Relaxed crystal structures

ZrNi2Si2 (I4/mmm), relaxed in PBE:
{"group": "I4/mmm", "cell": {"a": 3.774, "c": 9.718}, "sites": [["Zr", "2a", 0, 0, 0], ["Ni", "4d", 0, 0.5, 0.25], ["Si", "4e", 0, 0, 0.38]]}

Sc5NiSi3 (P63/mcm), relaxed in PBE:
{"group": "P6_3/mcm", "cell": {"a": 8.073, "c": 5.887}, "sites": [["Sc", "4d", "1/3", "2/3", 0], ["Sc", "6g", 0.2597, 0, 0.25], ["Si", "6g", 0.6073, 0, 0.25], ["Ni", "2b", 0, 0, 0]]}

Sc5NiSi4 (Cmcm), relaxed in PBE:
{"group": "Cmcm", "cell": {"a": 3.874, "b": 9.892, "c": 18.865}, "sites": [["Sc", "4c", 0, 0.1444, 0.25], ["Sc", "8f", 0, 0.1394, 0.0507], ["Sc", "8f", 0, 0.8576, 0.1533], ["Ni", "4c", 0, 0.4289, 0.25], ["Si", "8f", 0, 0.4206, 0.0497], ["Si", "8f", 0, 0.5719, 0.1503]]}

Sc5ZrSi4 (P4/m), relaxed in PBE:
{"group": "P4/m", "cell": {"a": 7.093, "c": 3.824}, "sites": [["Zr", "1a", 0, 0, 0], ["Sc", "1c", 0.5, 0.5, 0], ["Sc", "4k", 0.1729, 0.6776, 0.5], ["Si", "4j", 0.377, 0.8794, 0]]}

Sc5NiSi4 (C2/c), relaxed in PBE:
{"group": "C2/c", "cell": {"a": 13.929, "b": 9.851, "c": 5.43, "beta": 103.54}, "sites": [["Sc", "4e", 0, 0.8991, 0.25], ["Sc", "8f", 0.1987, 0.8893, 0.8528], ["Sc", "8f", 0.3997, 0.8902, 0.4506], ["Ni", "4e", 0, 0.1791, 0.25], ["Si", "8f", 0.1997, 0.172, 0.8531], ["Si", "8f", 0.4012, 0.1765, 0.4521]]}

Sc4NiSi5 (Pmmn), relaxed in PBE:
{"group": "Pmmn", "origin": 2, "cell": {"a": 3.914, "b": 3.71, "c": 23.274}, "sites": [["Sc", "2b", 0.25, 0.75, 0.0471], ["Sc", "2a", 0.25, 0.25, 0.1663], ["Sc", "2a", 0.75, 0.75, 0.2607], ["Sc", "2b", 0.75, 0.25, 0.3942], ["Si", "2b", 0.75, 0.25, 0.0724], ["Si", "2a", 0.75, 0.75, 0.1414], ["Si", "2a", 0.25, 0.25, 0.2849], ["Si", "2b", 0.25, 0.75, 0.3496], ["Ni", "2b", 0.25, 0.75, 0.4444], ["Si", "2a", 0.75, 0.75, 0.4975]]}

Sc3NiSi3 (Imm2), relaxed in PBE:
{"group": "Imm2", "cell": {"a": 3.855, "b": 3.793, "c": 16.714}, "sites": [["Sc", "2a", 0, 0, 0], ["Sc", "2b", 0, 0.5, 0.1808], ["Sc", "2b", 0, 0.5, 0.8116], ["Ni", "2a", 0.5, 0.5, 0.0665], ["Si", "2a", 0.5, 0.5, 0.9362], ["Si", "2b", 0.5, 0, 0.1415], ["Si", "2b", 0.5, 0, 0.8481]]}
